Relaxed point defects in InSeAs (P3m1)

Each is one defect in a periodic cell, named by the atoms that it adds and removes. Nearby atoms may have rearranged, and its site needn't be the most stable one. Unless it was free, the lattice is the bulk crystal's, which may come from another functional.

One Se vacancy (As24In24Se23), relaxed in r2SCAN:
71
Lattice="0 0 13.237 11.6464 6.724 0 -11.6464 6.724 0" pbc="T T T"
In 0 0.063 1.444
In -1.887 3.331 1.444
In 1.887 3.331 1.444
In -5.798 3.362 1.354
In 5.798 3.362 1.354
In -7.75 6.716 1.391
In -3.87 6.702 1.354
In 0 6.741 1.391
In 3.87 6.702 1.354
In 7.75 6.716 1.391
In -1.928 10.108 1.354
In 1.928 10.108 1.354
Se -9.696 5.603 2.738
Se -5.802 5.591 2.727
Se -1.937 5.611 2.738
Se 1.937 5.611 2.738
Se 5.802 5.591 2.727
Se 9.696 5.603 2.738
Se -7.76 8.958 2.738
Se -3.882 8.965 2.669
Se 0 8.99 2.727
Se 3.882 8.965 2.669
Se 7.76 8.958 2.738
Se 0 2.241 2.91
As -7.755 4.48 5.993
As -3.871 4.477 6.002
As 0 4.492 5.965
As 3.871 4.477 6.002
As 7.755 4.48 5.993
As -9.697 7.84 5.965
As -5.816 7.838 5.993
As 5.816 7.838 5.993
As 9.697 7.84 5.965
As -1.939 7.854 5.993
As 1.939 7.854 5.993
As 0 11.219 6.002
As 0 0.025 7.261
As -1.919 3.349 7.261
As 1.919 3.349 7.261
As -7.762 6.723 7.275
As -3.871 6.724 7.284
As 0 6.727 7.275
As 3.871 6.724 7.284
As 7.762 6.723 7.275
As -5.829 10.076 7.284
As -1.947 10.096 7.284
As 1.947 10.096 7.284
As 5.829 10.076 7.284
Se -5.822 5.603 10.449
Se 5.822 5.603 10.449
Se 0 8.967 10.449
Se -3.713 2.251 10.523
Se 3.713 2.251 10.523
Se -1.864 5.452 10.523
Se 1.864 5.452 10.523
Se -9.798 5.746 10.523
Se 9.798 5.746 10.523
Se -3.882 8.965 10.508
Se 3.882 8.965 10.508
In -5.743 3.352 11.797
In 5.743 3.352 11.797
In -7.749 6.715 11.834
In -3.833 6.659 11.797
In 0 6.742 11.834
In 3.833 6.659 11.797
In 7.749 6.715 11.834
In -1.91 10.161 11.797
In 1.91 10.161 11.797
In 0 0.385 11.866
In -1.608 3.17 11.866
In 1.608 3.17 11.866
